Relaxed structures from a DFT study of the aqueous equilibrium [As(OH)3] + C3H4O4 ⇌ [As(C3H3O4)(OH)2] + H2O; ligand, in any protonation state: malonate

They can include metastable forms and fragments. Learned potentials proposed many of the starting structures.

A dissolved species (1 As, 3 C, 5 H and 6 O atoms, singlet), relaxed in B3LYP-D4 in a continuum of water:
15
pbc="F F F"
As -0.467 -1.59 2.146
O 0.305 -0.985 0.459
C -0.286 -0.031 -0.202
O -1.277 0.576 0.218
C 0.358 0.272 -1.537
C -0.25 1.378 -2.384
O 0.222 1.669 -3.47
O -1.306 2.018 -1.909
H 1.419 0.519 -1.367
H 0.365 -0.652 -2.138
O 0.244 -0.255 3.119
O 0.877 -2.723 2.408
H -1.542 1.634 -1.013
H -0.41 0.457 3.236
H 1.75 -2.287 2.434

A dissolved species (1 As, 3 C, 3 H and 5 O atoms, singlet), relaxed in B3LYP-D4 in a continuum of water:
12
pbc="F F F"
As 0.556 -1.959 0.09
O 1.681 1.57 -1.403
C 0.993 0.741 -0.84
O 1.44 -0.504 -0.688
C -0.361 1.089 -0.257
C -1.458 0.052 -0.37
O -2.616 0.359 -0.578
O -1.133 -1.23 -0.196
H -0.198 1.249 0.826
H -0.71 2.035 -0.685
O 0.662 -1.377 1.779
H 1.145 -2.026 2.321

A dissolved species (1 As, 3 C, 5 H and 6 O atoms, singlet), relaxed in B3LYP-D4 in a continuum of water:
15
pbc="F F F"
As 0.003 1.431 -0.377
O 1.246 0.481 -1.441
C 1.427 -0.828 -1.528
O 2.257 -1.286 -2.295
C 0.604 -1.723 -0.624
C -0.844 -1.342 -0.401
O -1.144 -0.058 -0.244
O -1.722 -2.184 -0.331
H 0.655 -2.755 -0.987
H 1.089 -1.69 0.369
O -1.82 2.294 1.272
O 0.996 1.124 1.086
H -1.526 3.145 1.636
H -1.9 1.711 2.045
H 0.681 1.681 1.82

A dissolved species with 12 outer waters (1 As, 3 C, 29 H and 18 O atoms, singlet), relaxed in B3LYP-D4 in a continuum of water:
51
pbc="F F F"
As -0.044 -3.085 3.578
O 0.233 -2.973 1.65
C -0.649 -2.527 0.809
O -1.727 -2.012 1.123
C -0.248 -2.727 -0.636
C -0.846 -1.766 -1.637
O -0.34 -1.615 -2.746
O -1.948 -1.13 -1.309
H 0.842 -2.728 -0.737
H -0.593 -3.738 -0.923
O 0.056 -1.328 3.905
O 1.67 -3.45 3.814
H -2.167 -1.339 -0.354
H -0.858 -0.908 3.913
H 2.285 -2.905 3.243
O 2.997 -1.049 -0.574
H 3.131 -1.6 0.223
H 2.837 -1.656 -1.331
O -1.409 1.336 1.7
H -1.931 1.733 0.966
H -0.685 0.858 1.249
O -1.969 5.223 -0.642
H -2.622 5.703 -1.174
H -2.3 4.293 -0.606
O 1.884 0.294 2.648
H 1.193 -0.224 3.124
H 1.483 0.484 1.773
O 3.258 -1.979 2.165
H 2.859 -1.084 2.344
H 4.18 -1.916 2.456
O 2.354 -2.463 -2.9
H 2.796 -2.061 -3.662
H 1.416 -2.181 -2.969
O -2.293 -0.067 3.806
H -2.079 0.454 2.986
H -3 -0.676 3.543
O 0.732 0.342 0.094
H 1.51 -0.179 -0.222
H 0.49 0.957 -0.636
O -0.224 2.027 -1.864
H -0.352 1.638 -2.762
H 0.089 2.955 -1.989
O -0.648 0.695 -4.234
H -1.557 0.817 -4.548
H -0.65 -0.179 -3.783
O -2.527 2.516 -0.546
H -3.302 2.142 -0.991
H -1.742 2.266 -1.107
O 0.419 4.703 -1.923
H 0.428 5.119 -2.798
H -0.434 4.989 -1.51
